LiCdAlTe3 (Cm)

This crystal was modelled from CuCdAlTe3 (Cm; itself a constructed crystal) by replacing Cu by Li.

How was it computed?
Our DFT code relaxed the cell in r2SCAN, with our DFT code's soft PAW datasets, plane waves to 500 eV, Gaussian smearing of 0.02 eV. A copy was also relaxed with the hybrid HSE06 (our DFT code) and PBEsol (our DFT code).

Computing times, on virtual CPUs of a shared AMD EPYC server
Method | k-points | One run
r2SCAN (our DFT code) | 6×4×6 | 93 s on 1 CPU
r2SCAN (GPAW) | 6×4×6 | not given
PBEsol (our DFT code) | 6×4×6 | 60 s on 1 CPU
SCAN (GPAW) | 6×4×6 | not given
HSE06 (our DFT code) | 4×3×4 | 1.7 min on 1 CPU
HISS (our DFT code) | 4×3×4 | 92 s on 1 CPU
One run is the wall time to compute the 6-atom cell from scratch, at fixed geometry with those k-points, plus any analysis of its bands, orbitals and charges, which differs between methods. Semilocal runs correct the energies, forces and stresses of HSE06 (our DFT code) and HISS (our DFT code) for a coarse k-mesh, and a single run's time leaves them out.

Spin-orbit coupling is left out of the properties listed below, though the crystal holds Te. The HSE06 k-mesh is coarse, which can put its gap about 0.05 eV off.

Where are the atoms?
The crystal is monoclinic (Cm). Its primitive cell in extended XYZ format, in Å:
6
Lattice="0 4.4086 0 -2.7475 0 5.8223 7.4228 -2.2043 -0.0365" pbc="T T T"
Al 4.026 0 2.116
Li 0 0 0.02
Cd 0.627 2.204 3.976
Te 4.71 2.204 0.702
Te 5.277 0 4.366
Te 1.431 0 2.399

Li has 4 Te at 2.70 to 2.81 Å; Al has 4 Te at 2.57 to 2.71 Å; Cd has 4 Te at 2.80 to 2.88 Å.

What is known of its stability?
At 0 K, r2SCAN finds no imaginary vibration at the zone centre.

What does the calculation predict?
Band gap (eV): r2SCAN gives 1.82, HSE06 gives 2.18, PBEsol gives 1.36
Formation energy (eV/atom): r2SCAN gives −0.744, HSE06 gives −0.755, PBEsol gives −0.556
Volume per atom (Å³): r2SCAN gives 31.68, HSE06 gives 31.58, PBEsol gives 30.83
Mean static permittivity: r2SCAN gives 8.9, PBEsol gives 9.6
Bulk modulus (GPa): PBEsol gives 32
Harmonic-mean electron mass (m_e): r2SCAN gives 0.216, HSE06 gives 0.207, PBEsol gives 0.177

In r2SCAN the gap is nearly direct; the valence edge is mainly Te p. GAM in the program VASP disagrees on the formation energy, giving −0.327 eV/atom.